Relaxed structures from a DFT study of the MnP-type NiSi(010) / 7 N atoms per nm² / MnP-type NiSi(010) junction

They can include metastable forms and reference structures, such as a clean host or a free molecule. Learned potentials proposed many of the starting structures, and made any amorphous part.

The stack (N4Ni56Si56), relaxed in r2SCAN under constraints:
116
Lattice="7.5598 0 0 0.6486 7.5319 0 0 0 37" pbc="T T F"
Si 1.579 0.156 6.5
Si 6.043 0.783 6.5
Ni 2.607 2.285 6.5
Ni 0.377 3.708 6.5
Si 5.684 3.922 6.5
Si 2.587 4.549 6.5
Ni 6.711 6.051 6.5
Ni 4.482 7.474 6.5
Ni 0 0 8.172
Si 4.124 1.502 8.172
Si 1.027 2.13 8.172
Ni 6.333 2.343 8.172
Ni 4.104 3.766 8.172
Si 0.668 5.268 8.172
Si 5.132 5.896 8.172
Ni 2.878 6.109 8.172
Si 1.579 0.156 9.844
Si 6.043 0.783 9.844
Ni 2.607 2.285 9.844
Ni 0.377 3.708 9.844
Si 5.684 3.922 9.844
Si 2.587 4.549 9.844
Ni 6.711 6.051 9.844
Ni 4.482 7.474 9.844
Ni 7.553 0.003 11.504
Si 4.127 1.5 11.517
Si 1.028 2.13 11.512
Ni 6.333 2.348 11.504
Ni 4.102 3.765 11.512
Si 0.664 5.271 11.511
Si 5.131 5.891 11.516
Ni 2.874 6.113 11.511
Si 1.581 0.174 13.164
Si 6.044 0.777 13.176
Ni 2.6 2.273 13.185
Ni 0.382 3.709 13.175
Si 5.695 3.927 13.173
Si 2.57 4.547 13.164
Ni 6.703 6.039 13.188
Ni 4.501 7.472 13.176
Ni 7.551 0.008 14.836
Ni 4.101 3.746 14.78
Ni 2.874 6.147 14.788
Si 4.165 1.486 14.874
Si 1.009 2.127 14.879
Ni 6.333 2.318 14.858
Si 0.645 5.313 14.868
Si 5.134 5.882 14.936
Si 2.593 4.456 16.304
Si 1.659 0.204 16.418
Ni 2.639 2.231 16.377
Ni 0.398 3.729 16.434
Si 5.631 3.777 16.444
Ni 4.56 7.488 16.487
Si 6.078 0.682 16.552
Ni 6.648 5.873 16.649
N 2.966 5.23 17.797
N 7.874 4.939 17.984
N 0.963 0.002 18.059
N 5.025 3.446 18.058
Si 7.403 1.325 18.51
Si 1.607 5.87 18.678
Ni 2.493 1.089 18.821
Si 4.559 1.946 18.915
Ni 0.982 3.258 18.884
Si 4.294 4.961 18.853
Ni 5.393 7.138 18.886
Ni 6.453 4.713 19.183
Ni 6.151 1.125 20.464
Si 2.606 2.623 20.474
Si 3.794 7.029 20.5
Ni 2.701 4.893 20.622
Si 6.832 6.409 20.561
Si 7.163 3.146 20.656
Ni 1.489 7.122 20.679
Ni 4.856 3.452 20.77
Ni 2.417 1.024 22.189
Si 0.144 1.22 22.212
Ni 6.525 4.81 22.222
Si 4.603 1.825 22.253
Ni 1.197 3.353 22.282
Si 4.258 5.077 22.279
Si 1.161 5.601 22.271
Ni 5.307 7.136 22.256
Ni 6.141 1.081 23.922
Si 2.706 2.567 23.898
Si 7.157 3.208 23.91
Ni 4.909 3.424 23.876
Ni 2.683 4.847 23.927
Si 6.811 6.348 23.911
Si 3.703 6.999 23.912
Ni 1.451 7.197 23.901
Ni 2.415 1.026 25.577
Si 0.162 1.239 25.577
Si 4.625 1.867 25.577
Ni 1.189 3.369 25.577
Ni 6.52 4.792 25.577
Si 4.266 5.005 25.577
Si 1.17 5.633 25.577
Ni 5.293 7.135 25.577
Ni 6.142 1.084 27.249
Si 2.706 2.586 27.249
Si 7.17 3.213 27.249
Ni 4.916 3.427 27.249
Ni 2.687 4.85 27.249
Si 6.81 6.352 27.249
Si 3.714 6.979 27.249
Ni 1.46 7.193 27.249
Ni 2.415 1.026 28.921
Si 0.162 1.239 28.921
Si 4.625 1.867 28.921
Ni 1.189 3.369 28.921
Ni 6.52 4.792 28.921
Si 4.266 5.005 28.921
Si 1.17 5.633 28.921
Ni 5.293 7.135 28.921

The stack (N4Ni56Si56), relaxed in r2SCAN under constraints:
116
Lattice="7.5598 0 0 0.6486 7.5319 0 0 0 37" pbc="T T F"
Si 1.579 0.156 6.5
Si 6.043 0.783 6.5
Ni 2.607 2.285 6.5
Ni 0.377 3.708 6.5
Si 5.684 3.922 6.5
Si 2.587 4.549 6.5
Ni 6.711 6.051 6.5
Ni 4.482 7.474 6.5
Ni 0 0 8.172
Si 4.124 1.502 8.172
Si 1.027 2.13 8.172
Ni 6.333 2.343 8.172
Ni 4.104 3.766 8.172
Si 0.668 5.268 8.172
Si 5.132 5.896 8.172
Ni 2.878 6.109 8.172
Si 1.579 0.156 9.844
Si 6.043 0.783 9.844
Ni 2.607 2.285 9.844
Ni 0.377 3.708 9.844
Si 5.684 3.922 9.844
Si 2.587 4.549 9.844
Ni 6.711 6.051 9.844
Ni 4.482 7.474 9.844
Ni 7.557 0.005 11.51
Si 4.129 1.506 11.509
Si 1.022 2.126 11.508
Ni 6.328 2.347 11.51
Ni 4.102 3.771 11.51
Si 0.673 5.272 11.509
Si 5.126 5.892 11.508
Ni 2.873 6.113 11.51
Si 1.566 0.135 13.197
Si 6.063 0.796 13.196
Ni 2.607 2.295 13.164
Ni 0.368 3.708 13.167
Si 5.67 3.901 13.197
Si 2.607 4.562 13.196
Ni 6.711 6.061 13.164
Ni 4.473 7.474 13.167
Si 4.164 1.535 14.78
Si 0.994 2.091 14.78
Si 0.708 5.301 14.78
Si 5.098 5.857 14.78
Ni 0.006 0.022 14.923
Ni 6.311 2.337 14.925
Ni 4.111 3.788 14.923
Ni 2.855 6.103 14.925
Ni 2.589 2.236 16.304
Ni 0.427 3.721 16.3
Ni 6.694 6.002 16.304
Ni 4.531 7.487 16.3
Si 1.632 0.198 16.538
Si 5.996 0.731 16.543
Si 5.737 3.964 16.538
Si 2.54 4.497 16.543
N 1.108 0.359 18.332
Si 4.021 1.158 18.335
N 5.872 1.262 18.339
Si 1.371 2.194 18.335
Ni 6.904 2.966 18.333
Ni 3.426 3.243 18.346
N 5.212 4.125 18.332
Si 0.566 4.924 18.335
N 2.417 5.028 18.339
Si 5.475 5.96 18.335
Ni 3.448 6.732 18.333
Ni 7.53 7.009 18.345
Si 1.623 0.194 20.129
Si 5.985 0.73 20.134
Si 5.727 3.96 20.129
Si 2.529 4.496 20.134
Ni 2.575 2.234 20.376
Ni 0.415 3.719 20.372
Ni 6.679 5.999 20.376
Ni 4.519 7.485 20.372
Ni 7.554 0.019 21.746
Ni 6.297 2.337 21.748
Ni 4.098 3.785 21.746
Ni 2.842 6.103 21.748
Si 4.159 1.531 21.889
Si 0.976 2.082 21.888
Si 0.703 5.297 21.888
Si 5.08 5.848 21.888
Si 1.551 0.128 23.478
Si 6.055 0.792 23.478
Ni 2.596 2.289 23.492
Ni 0.358 3.703 23.495
Si 5.656 3.894 23.478
Si 2.6 4.558 23.478
Ni 6.7 6.055 23.492
Ni 4.462 7.469 23.495
Si 4.111 1.499 25.16
Si 1.015 2.127 25.16
Ni 6.321 2.34 25.16
Ni 4.092 3.763 25.16
Si 0.655 5.265 25.16
Si 5.119 5.893 25.16
Ni 2.865 6.106 25.16
Ni 8.196 7.529 25.16
Si 1.567 0.153 26.832
Si 6.03 0.78 26.832
Ni 2.594 2.282 26.832
Ni 0.365 3.705 26.832
Si 5.671 3.919 26.832
Si 2.575 4.546 26.832
Ni 6.698 6.048 26.832
Ni 4.469 7.471 26.832
Si 4.111 1.499 28.504
Si 1.015 2.127 28.504
Ni 6.321 2.34 28.504
Ni 4.092 3.763 28.504
Si 0.655 5.265 28.504
Si 5.119 5.893 28.504
Ni 2.865 6.106 28.504
Ni 8.196 7.529 28.504

The stack (N4Ni56Si56), relaxed in r2SCAN under constraints:
116
Lattice="7.5598 0 0 0.6486 7.5319 0 0 0 37" pbc="T T F"
Si 1.579 0.156 6.5
Si 6.043 0.783 6.5
Ni 2.607 2.285 6.5
Ni 0.377 3.708 6.5
Si 5.684 3.922 6.5
Si 2.587 4.549 6.5
Ni 6.711 6.051 6.5
Ni 4.482 7.474 6.5
Ni 0 0 8.172
Si 4.124 1.502 8.172
Si 1.027 2.13 8.172
Ni 6.333 2.343 8.172
Ni 4.104 3.766 8.172
Si 0.668 5.268 8.172
Si 5.132 5.896 8.172
Ni 2.878 6.109 8.172
Si 1.579 0.156 9.844
Si 6.043 0.783 9.844
Ni 2.607 2.285 9.844
Ni 0.377 3.708 9.844
Si 5.684 3.922 9.844
Si 2.587 4.549 9.844
Ni 6.711 6.051 9.844
Ni 4.482 7.474 9.844
Ni 7.559 0.001 11.515
Si 4.122 1.504 11.509
Si 1.025 2.132 11.509
Ni 6.332 2.346 11.515
Ni 4.103 3.767 11.515
Si 0.667 5.27 11.509
Si 5.129 5.898 11.509
Ni 2.876 6.112 11.515
Si 1.59 0.174 13.173
Si 6.025 0.774 13.173
Ni 2.601 2.276 13.172
Ni 0.388 3.713 13.173
Si 5.694 3.939 13.173
Si 2.569 4.54 13.173
Ni 6.705 6.042 13.172
Ni 4.492 7.479 13.173
Ni 0.005 0.007 14.793
Ni 6.326 2.339 14.793
Ni 4.109 3.773 14.793
Ni 2.87 6.105 14.793
Si 4.114 1.514 14.87
Si 1.017 2.14 14.87
Si 0.659 5.28 14.87
Si 5.121 5.905 14.87
Ni 2.611 2.183 16.483
Ni 0.479 3.695 16.484
Ni 6.715 5.949 16.483
Ni 4.584 7.461 16.484
Si 1.541 0.168 16.607
Si 6.035 0.822 16.606
Si 5.646 3.934 16.607
Si 2.579 4.588 16.606
N 7.569 0.626 17.618
N 5.708 2.387 17.619
N 4.114 4.391 17.618
N 2.253 6.153 17.619
Si 7.243 2.19 18.631
Si 4.176 2.845 18.63
Si 3.788 5.956 18.631
Si 0.72 6.611 18.63
Ni 3.107 0.829 18.754
Ni 1.783 3.083 18.753
Ni 7.211 4.595 18.754
Ni 5.887 6.849 18.753
Ni 6.951 0.673 20.444
Si 4.701 0.872 20.367
Si 1.603 1.498 20.367
Ni 5.712 3.005 20.444
Ni 3.496 4.439 20.444
Si 1.245 4.638 20.367
Si 5.707 5.264 20.367
Ni 2.257 6.771 20.444
Ni 3.117 0.736 22.065
Si 7.253 2.238 22.064
Si 4.127 2.838 22.064
Ni 1.874 3.065 22.065
Ni 7.221 4.502 22.065
Si 3.797 6.003 22.064
Si 0.672 6.604 22.064
Ni 5.978 6.831 22.065
Ni 6.945 0.666 23.722
Si 4.692 0.88 23.728
Si 1.595 1.508 23.728
Ni 5.718 3.011 23.722
Ni 3.49 4.432 23.722
Si 1.237 4.646 23.728
Si 5.699 5.274 23.728
Ni 2.263 6.777 23.722
Ni 3.111 0.727 25.393
Si 7.234 2.229 25.393
Si 4.138 2.857 25.393
Ni 1.884 3.07 25.393
Ni 7.215 4.493 25.393
Si 3.779 5.995 25.393
Si 0.682 6.622 25.393
Ni 5.988 6.836 25.393
Ni 6.944 0.669 27.065
Si 4.69 0.883 27.065
Si 1.594 1.51 27.065
Ni 5.717 3.012 27.065
Ni 3.488 4.435 27.065
Si 1.234 4.648 27.065
Si 5.698 5.276 27.065
Ni 2.262 6.778 27.065
Ni 3.111 0.727 28.737
Si 7.234 2.229 28.737
Si 4.138 2.857 28.737
Ni 1.884 3.07 28.737
Ni 7.215 4.493 28.737
Si 3.779 5.995 28.737
Si 0.682 6.622 28.737
Ni 5.988 6.836 28.737

The stack (N4Ni57Si57), relaxed in r2SCAN under constraints:
118
Lattice="7.5598 0 0 0.6486 7.5319 0 0 0 37" pbc="T T F"
Si 1.579 0.156 6.5
Si 6.043 0.783 6.5
Ni 2.607 2.285 6.5
Ni 0.377 3.708 6.5
Si 5.684 3.922 6.5
Si 2.587 4.549 6.5
Ni 6.711 6.051 6.5
Ni 4.482 7.474 6.5
Ni 0 0 8.172
Si 4.124 1.502 8.172
Si 1.027 2.13 8.172
Ni 6.333 2.343 8.172
Ni 4.104 3.766 8.172
Si 0.668 5.268 8.172
Si 5.132 5.896 8.172
Ni 2.878 6.109 8.172
Si 1.579 0.156 9.844
Si 6.043 0.783 9.844
Ni 2.607 2.285 9.844
Ni 0.377 3.708 9.844
Si 5.684 3.922 9.844
Si 2.587 4.549 9.844
Ni 6.711 6.051 9.844
Ni 4.482 7.474 9.844
Ni 7.548 0.002 11.511
Si 4.135 1.491 11.514
Si 0.999 2.117 11.493
Ni 6.32 2.346 11.516
Ni 4.107 3.772 11.505
Si 0.678 5.279 11.51
Si 5.143 5.887 11.509
Ni 2.883 6.112 11.511
Ni 2.588 2.294 13.105
Si 1.565 0.109 13.207
Si 6.028 0.766 13.203
Ni 0.391 3.735 13.169
Si 5.708 3.956 13.171
Si 2.613 4.569 13.206
Ni 6.723 6.044 13.195
Ni 4.478 7.435 13.165
Si 0.934 2.091 14.706
Si 3.948 1.492 14.778
Ni 6.236 2.317 14.848
Ni 4.162 3.816 14.794
Ni 7.558 0.025 14.9
Si 0.729 5.279 14.899
Ni 2.88 6.108 14.902
Si 5.185 5.911 14.981
Ni 0.407 3.561 16.338
Si 5.955 0.706 16.439
Si 2.575 4.024 16.382
Ni 4.488 7.48 16.467
Ni 1.885 1.562 16.631
Si 5.798 3.927 16.553
Ni 6.862 5.96 16.64
Ni 4.151 2.349 16.799
Si 2.462 6.745 17.152
N 2.849 5.02 17.852
N 0.865 6.393 17.925
N 6.539 1.267 18.038
N 5.072 3.448 18.213
Si 0.509 2.243 18.286
Ni 2.912 0.815 18.711
Ni 6.938 4.196 18.836
Si 4.987 1.714 18.972
Si 4.193 4.761 19.01
Si 1.429 5.025 19.027
Si 7.678 7.44 19.066
Ni 5.466 6.612 19.244
Ni 0.972 1.21 20.319
Si 3.649 6.788 20.547
Si 2.896 2.222 20.57
Si 7.175 2.903 20.729
Ni 2.836 4.434 20.812
Si 6.814 5.664 20.764
Ni 1.432 6.492 20.942
Ni 6.14 0.545 20.999
Ni 4.972 2.911 21.036
Ni 2.461 0.49 22.432
Ni 1.254 2.797 22.395
Ni 5.294 6.586 22.391
Si 0.221 0.674 22.532
Si 4.585 1.312 22.526
Ni 6.535 4.233 22.542
Si 4.29 4.528 22.542
Si 1.182 5.015 22.537
Ni 6.166 0.542 24.14
Si 2.709 2.035 24.142
Si 7.225 2.656 24.122
Si 3.747 6.473 24.118
Ni 4.939 2.878 24.162
Ni 2.71 4.294 24.181
Si 6.81 5.817 24.15
Ni 1.482 6.633 24.158
Ni 2.439 0.474 25.823
Si 0.186 0.687 25.823
Si 4.649 1.314 25.823
Ni 1.213 2.817 25.823
Ni 6.543 4.24 25.823
Si 4.29 4.453 25.823
Si 1.194 5.08 25.823
Ni 5.317 6.583 25.823
Ni 6.166 0.531 27.495
Si 2.73 2.034 27.495
Si 7.193 2.661 27.495
Ni 4.94 2.875 27.495
Ni 2.71 4.297 27.495
Si 6.834 5.8 27.495
Si 3.738 6.427 27.495
Ni 1.484 6.64 27.495
Ni 2.439 0.474 29.167
Si 0.186 0.687 29.167
Si 4.649 1.314 29.167
Ni 1.213 2.817 29.167
Ni 6.543 4.24 29.167
Si 4.29 4.453 29.167
Si 1.194 5.08 29.167
Ni 5.317 6.583 29.167

The stack (N4Ni56Si56), relaxed in r2SCAN under constraints:
116
Lattice="7.5598 0 0 0.6486 7.5319 0 0 0 37" pbc="T T F"
Si 1.579 0.156 6.5
Si 6.043 0.783 6.5
Ni 2.607 2.285 6.5
Ni 0.377 3.708 6.5
Si 5.684 3.922 6.5
Si 2.587 4.549 6.5
Ni 6.711 6.051 6.5
Ni 4.482 7.474 6.5
Ni 0 0 8.172
Si 4.124 1.502 8.172
Si 1.027 2.13 8.172
Ni 6.333 2.343 8.172
Ni 4.104 3.766 8.172
Si 0.668 5.268 8.172
Si 5.132 5.896 8.172
Ni 2.878 6.109 8.172
Si 1.579 0.156 9.844
Si 6.043 0.783 9.844
Ni 2.607 2.285 9.844
Ni 0.377 3.708 9.844
Si 5.684 3.922 9.844
Si 2.587 4.549 9.844
Ni 6.711 6.051 9.844
Ni 4.482 7.474 9.844
Ni 7.559 0.001 11.519
Si 4.124 1.505 11.508
Si 1.024 2.13 11.507
Ni 6.332 2.345 11.52
Ni 4.103 3.767 11.519
Si 0.669 5.271 11.508
Si 5.128 5.896 11.507
Ni 2.876 6.111 11.52
Si 1.603 0.185 13.162
Si 6.011 0.761 13.162
Ni 2.602 2.271 13.169
Ni 0.392 3.712 13.17
Si 5.707 3.951 13.162
Si 2.556 4.527 13.162
Ni 6.706 6.037 13.169
Ni 4.496 7.478 13.17
Ni 0.012 0.012 14.739
Ni 6.321 2.332 14.737
Ni 4.116 3.778 14.739
Ni 2.865 6.098 14.736
Si 4.085 1.503 14.898
Si 1.03 2.167 14.896
Si 0.63 5.269 14.898
Si 5.134 5.933 14.896
Ni 2.587 2.195 16.55
Ni 6.691 5.961 16.55
Ni 0.468 3.72 16.55
Ni 4.572 7.485 16.55
Si 1.561 0.005 16.65
Si 6.201 0.786 16.657
Si 5.665 3.771 16.651
Si 2.746 4.552 16.657
N 0.151 0.609 17.482
N 5.724 2.253 17.477
N 4.255 4.376 17.482
N 2.269 6.019 17.477
Ni 2.919 1.019 18.936
Ni 1.623 3.3 18.936
Ni 7.024 4.785 18.936
Ni 5.727 7.066 18.936
Si 0.661 1.238 18.996
Si 5.056 1.803 18.994
Si 4.765 5.004 18.996
Si 1.6 5.569 18.994
Si 3.156 2.61 20.483
Si 7.578 3.199 20.483
Si 7.26 6.376 20.483
Si 4.122 6.965 20.483
Ni 6.571 1.08 20.607
Ni 5.353 3.431 20.607
Ni 3.115 4.846 20.607
Ni 1.898 7.197 20.607
Ni 2.868 1.025 22.199
Si 0.611 1.255 22.225
Si 5.041 1.853 22.226
Ni 1.621 3.35 22.2
Ni 6.972 4.791 22.199
Si 4.715 5.021 22.225
Si 1.585 5.619 22.226
Ni 5.725 7.116 22.2
Ni 6.578 1.078 23.878
Si 3.139 2.579 23.867
Si 7.608 3.213 23.867
Ni 5.353 3.425 23.878
Ni 3.122 4.844 23.878
Si 7.243 6.345 23.867
Si 4.153 6.979 23.867
Ni 1.898 7.191 23.878
Ni 2.853 1.02 25.539
Si 0.599 1.234 25.539
Si 5.063 1.861 25.539
Ni 1.627 3.363 25.539
Ni 6.957 4.786 25.539
Si 4.704 5 25.539
Si 1.607 5.627 25.539
Ni 5.731 7.129 25.539
Ni 6.58 1.078 27.211
Si 3.144 2.58 27.211
Si 7.607 3.208 27.211
Ni 5.354 3.421 27.211
Ni 3.124 4.844 27.211
Si 7.248 6.346 27.211
Si 4.152 6.974 27.211
Ni 1.898 7.187 27.211
Ni 2.853 1.02 28.883
Si 0.599 1.234 28.883
Si 5.063 1.861 28.883
Ni 1.627 3.363 28.883
Ni 6.957 4.786 28.883
Si 4.704 5 28.883
Si 1.607 5.627 28.883
Ni 5.731 7.129 28.883

One of the parted halves (NNi28Si28), relaxed in r2SCAN with the first 24 atoms held:
57
Lattice="7.5598 0 0 0.6486 7.5319 0 0 0 37" pbc="T T F"
Si 1.579 0.156 6.5
Si 6.043 0.783 6.5
Ni 2.607 2.285 6.5
Ni 0.377 3.708 6.5
Si 5.684 3.922 6.5
Si 2.587 4.549 6.5
Ni 6.711 6.051 6.5
Ni 4.482 7.474 6.5
Ni 0 0 8.172
Si 4.124 1.502 8.172
Si 1.027 2.13 8.172
Ni 6.333 2.343 8.172
Ni 4.104 3.766 8.172
Si 0.668 5.268 8.172
Si 5.132 5.896 8.172
Ni 2.878 6.109 8.172
Si 1.579 0.156 9.844
Si 6.043 0.783 9.844
Ni 2.607 2.285 9.844
Ni 0.377 3.708 9.844
Si 5.684 3.922 9.844
Si 2.587 4.549 9.844
Ni 6.711 6.051 9.844
Ni 4.482 7.474 9.844
Ni 7.554 0.007 11.496
Si 4.129 1.496 11.515
Si 1.017 2.109 11.494
Ni 6.321 2.343 11.514
Ni 4.102 3.772 11.518
Si 0.683 5.285 11.492
Si 5.126 5.896 11.506
Ni 2.877 6.118 11.515
Ni 2.603 2.293 13.136
Ni 0.382 3.707 13.108
Si 1.592 0.144 13.182
Si 6.038 0.775 13.189
Si 5.689 3.945 13.182
Si 2.594 4.568 13.204
Ni 6.71 6.048 13.151
Ni 4.484 7.465 13.197
Ni 0.014 0.002 14.758
Si 4.125 1.54 14.814
Si 0.998 2.138 14.799
Ni 6.313 2.351 14.829
Ni 4.12 3.789 14.848
Si 0.658 5.242 14.81
Si 5.155 5.902 14.893
Ni 2.872 6.096 14.935
Ni 2.592 2.222 16.33
Ni 0.397 3.658 16.364
Ni 6.787 6.022 16.408
Ni 4.551 7.518 16.378
Si 1.549 0.215 16.518
Si 5.746 4.004 16.485
Si 2.498 4.461 16.474
Si 6.015 0.875 16.58
N 8.07 7.471 16.962

One of the parted halves (N3Ni28Si28), relaxed in r2SCAN with the first 24 atoms held:
59
Lattice="7.5598 0 0 0.6486 7.5319 0 0 0 37" pbc="T T F"
Ni 2.548 1.345 25.474
Si 6.671 2.848 25.474
Si 3.575 3.475 25.474
Ni 1.321 3.688 25.474
Ni 6.652 5.111 25.474
Si 3.216 6.614 25.474
Si 7.679 7.241 25.474
Ni 5.425 7.454 25.474
Ni 6.381 1.288 27.146
Si 4.127 1.501 27.146
Si 1.031 2.128 27.146
Ni 5.154 3.631 27.146
Ni 2.925 5.053 27.146
Si 0.671 5.267 27.146
Si 5.135 5.894 27.146
Ni 1.699 7.397 27.146
Ni 2.548 1.345 28.818
Si 6.671 2.848 28.818
Si 3.575 3.475 28.818
Ni 1.321 3.688 28.818
Ni 6.652 5.111 28.818
Si 3.216 6.614 28.818
Si 7.679 7.241 28.818
Ni 5.425 7.454 28.818
N 2.871 4.788 18.254
N 1.959 7.478 18.34
N 6.264 1.159 18.375
Si 7.814 7.221 18.547
Si 3.307 6.445 18.56
Si 6.72 2.823 18.806
Si 3.594 3.345 18.803
Ni 5.32 7.475 18.845
Ni 2.51 1.423 18.904
Ni 1.242 3.737 18.904
Ni 6.715 5.236 18.946
Ni 5.16 3.617 20.39
Si 5.124 5.921 20.439
Ni 6.381 1.292 20.523
Si 4.089 1.466 20.507
Si 1.034 2.164 20.502
Ni 2.959 5.058 20.504
Si 0.694 5.29 20.524
Ni 1.703 7.383 20.497
Si 6.663 2.849 22.133
Si 3.584 3.481 22.112
Ni 6.644 5.115 22.127
Si 3.216 6.616 22.126
Si 7.686 7.258 22.121
Ni 2.544 1.351 22.181
Ni 1.321 3.695 22.184
Ni 5.425 7.446 22.157
Ni 6.384 1.278 23.82
Si 4.135 1.511 23.811
Si 1.014 2.121 23.818
Ni 5.158 3.627 23.794
Ni 2.928 5.05 23.815
Si 0.667 5.281 23.803
Si 5.127 5.888 23.807
Ni 1.701 7.391 23.816

One of the parted halves (N3Ni28Si28), relaxed in r2SCAN with the first 24 atoms held:
59
Lattice="7.5598 0 0 0.6486 7.5319 0 0 0 37" pbc="T T F"
Si 1.579 0.156 6.5
Si 6.043 0.783 6.5
Ni 2.607 2.285 6.5
Ni 0.377 3.708 6.5
Si 5.684 3.922 6.5
Si 2.587 4.549 6.5
Ni 6.711 6.051 6.5
Ni 4.482 7.474 6.5
Ni 0 0 8.172
Si 4.124 1.502 8.172
Si 1.027 2.13 8.172
Ni 6.333 2.343 8.172
Ni 4.104 3.766 8.172
Si 0.668 5.268 8.172
Si 5.132 5.896 8.172
Ni 2.878 6.109 8.172
Si 1.579 0.156 9.844
Si 6.043 0.783 9.844
Ni 2.607 2.285 9.844
Ni 0.377 3.708 9.844
Si 5.684 3.922 9.844
Si 2.587 4.549 9.844
Ni 6.711 6.051 9.844
Ni 4.482 7.474 9.844
Ni 7.558 0.002 11.503
Si 4.135 1.509 11.507
Si 1.02 2.125 11.511
Ni 6.33 2.348 11.522
Ni 4.096 3.77 11.497
Si 0.683 5.262 11.515
Si 5.123 5.88 11.5
Ni 2.871 6.113 11.501
Ni 6.718 6.052 13.134
Ni 4.488 7.469 13.137
Si 1.583 0.157 13.193
Si 6.049 0.792 13.205
Ni 2.597 2.288 13.16
Ni 0.381 3.699 13.191
Si 5.684 3.913 13.185
Si 2.604 4.555 13.196
Ni 0.009 0.032 14.813
Si 4.086 1.468 14.81
Ni 4.11 3.767 14.795
Si 0.693 5.289 14.795
Si 5.169 5.897 14.816
Ni 2.865 6.116 14.821
Si 1.053 2.117 14.878
Ni 6.32 2.353 14.928
Ni 0.507 3.76 16.372
Ni 6.754 5.97 16.413
Ni 4.555 7.43 16.413
Si 5.914 0.816 16.515
Ni 2.618 2.18 16.471
Si 5.664 3.975 16.513
Si 1.42 0.263 16.756
Si 2.579 4.686 16.771
N 3.966 3.662 16.944
N 2.981 6.362 16.977
N 7.939 7.503 17.062

One of the parted halves (NNi28Si28), relaxed in r2SCAN with the first 24 atoms held:
57
Lattice="7.5598 0 0 0.6486 7.5319 0 0 0 37" pbc="T T F"
Ni 2.548 1.345 25.474
Si 6.671 2.848 25.474
Si 3.575 3.475 25.474
Ni 1.321 3.688 25.474
Ni 6.652 5.111 25.474
Si 3.216 6.614 25.474
Si 7.679 7.241 25.474
Ni 5.425 7.454 25.474
Ni 6.381 1.288 27.146
Si 4.127 1.501 27.146
Si 1.031 2.128 27.146
Ni 5.154 3.631 27.146
Ni 2.925 5.053 27.146
Si 0.671 5.267 27.146
Si 5.135 5.894 27.146
Ni 1.699 7.397 27.146
Ni 2.548 1.345 28.818
Si 6.671 2.848 28.818
Si 3.575 3.475 28.818
Ni 1.321 3.688 28.818
Ni 6.652 5.111 28.818
Si 3.216 6.614 28.818
Si 7.679 7.241 28.818
Ni 5.425 7.454 28.818
N 2.851 4.926 18.355
Si 3.661 3.444 18.739
Si 6.76 2.909 18.838
Si 3.271 6.583 18.8
Si 7.585 7.164 18.843
Ni 2.597 1.414 18.94
Ni 1.299 3.773 18.91
Ni 6.605 5.139 18.956
Ni 5.361 7.449 18.987
Si 1.041 2.156 20.426
Ni 1.684 7.397 20.385
Ni 6.405 1.304 20.469
Si 4.165 1.501 20.503
Ni 5.157 3.614 20.489
Si 0.644 5.264 20.51
Si 5.14 5.868 20.518
Ni 2.928 5.07 20.561
Ni 2.54 1.349 22.12
Si 6.694 2.853 22.136
Si 3.565 3.473 22.128
Si 3.207 6.628 22.139
Si 7.697 7.25 22.113
Ni 1.316 3.692 22.168
Ni 6.652 5.118 22.211
Ni 5.432 7.453 22.182
Ni 6.386 1.284 23.799
Si 4.121 1.507 23.803
Si 1.03 2.124 23.811
Ni 5.151 3.619 23.803
Ni 2.932 5.047 23.822
Si 0.69 5.281 23.827
Si 5.112 5.887 23.824
Ni 1.705 7.397 23.803

One of the parted halves (N4Ni28Si28), relaxed in r2SCAN with the first 24 atoms held:
60
Lattice="7.5598 0 0 0.6486 7.5319 0 0 0 37" pbc="T T F"
Ni 2.548 1.345 25.474
Si 6.671 2.848 25.474
Si 3.575 3.475 25.474
Ni 1.321 3.688 25.474
Ni 6.652 5.111 25.474
Si 3.216 6.614 25.474
Si 7.679 7.241 25.474
Ni 5.425 7.454 25.474
Ni 6.381 1.288 27.146
Si 4.127 1.501 27.146
Si 1.031 2.128 27.146
Ni 5.154 3.631 27.146
Ni 2.925 5.053 27.146
Si 0.671 5.267 27.146
Si 5.135 5.894 27.146
Ni 1.699 7.397 27.146
Ni 2.548 1.345 28.818
Si 6.671 2.848 28.818
Si 3.575 3.475 28.818
Ni 1.321 3.688 28.818
Ni 6.652 5.111 28.818
Si 3.216 6.614 28.818
Si 7.679 7.241 28.818
Ni 5.425 7.454 28.818
N 5.456 3.691 18.35
N 2 7.457 18.349
N 6.294 0.992 18.35
N 2.838 4.758 18.35
Si 6.784 2.645 18.582
Si 3.767 3.345 18.583
Si 3.329 6.411 18.582
Si 7.871 7.111 18.583
Ni 2.552 1.465 18.852
Ni 1.201 3.694 18.853
Ni 6.656 5.232 18.852
Ni 5.305 7.46 18.853
Ni 6.394 1.281 20.505
Si 4.085 1.504 20.487
Si 1.031 2.169 20.487
Ni 5.157 3.616 20.506
Ni 2.939 5.047 20.505
Si 0.63 5.27 20.487
Si 5.134 5.935 20.487
Ni 1.702 7.382 20.506
Si 6.666 2.845 22.12
Si 3.576 3.48 22.12
Si 3.21 6.611 22.12
Si 7.68 7.246 22.119
Ni 2.542 1.352 22.172
Ni 1.314 3.695 22.171
Ni 6.646 5.118 22.171
Ni 5.418 7.461 22.171
Ni 6.384 1.281 23.814
Si 4.13 1.516 23.81
Si 1.013 2.126 23.81
Ni 5.158 3.627 23.814
Ni 2.928 5.047 23.815
Si 0.675 5.282 23.81
Si 5.118 5.892 23.81
Ni 1.703 7.393 23.814
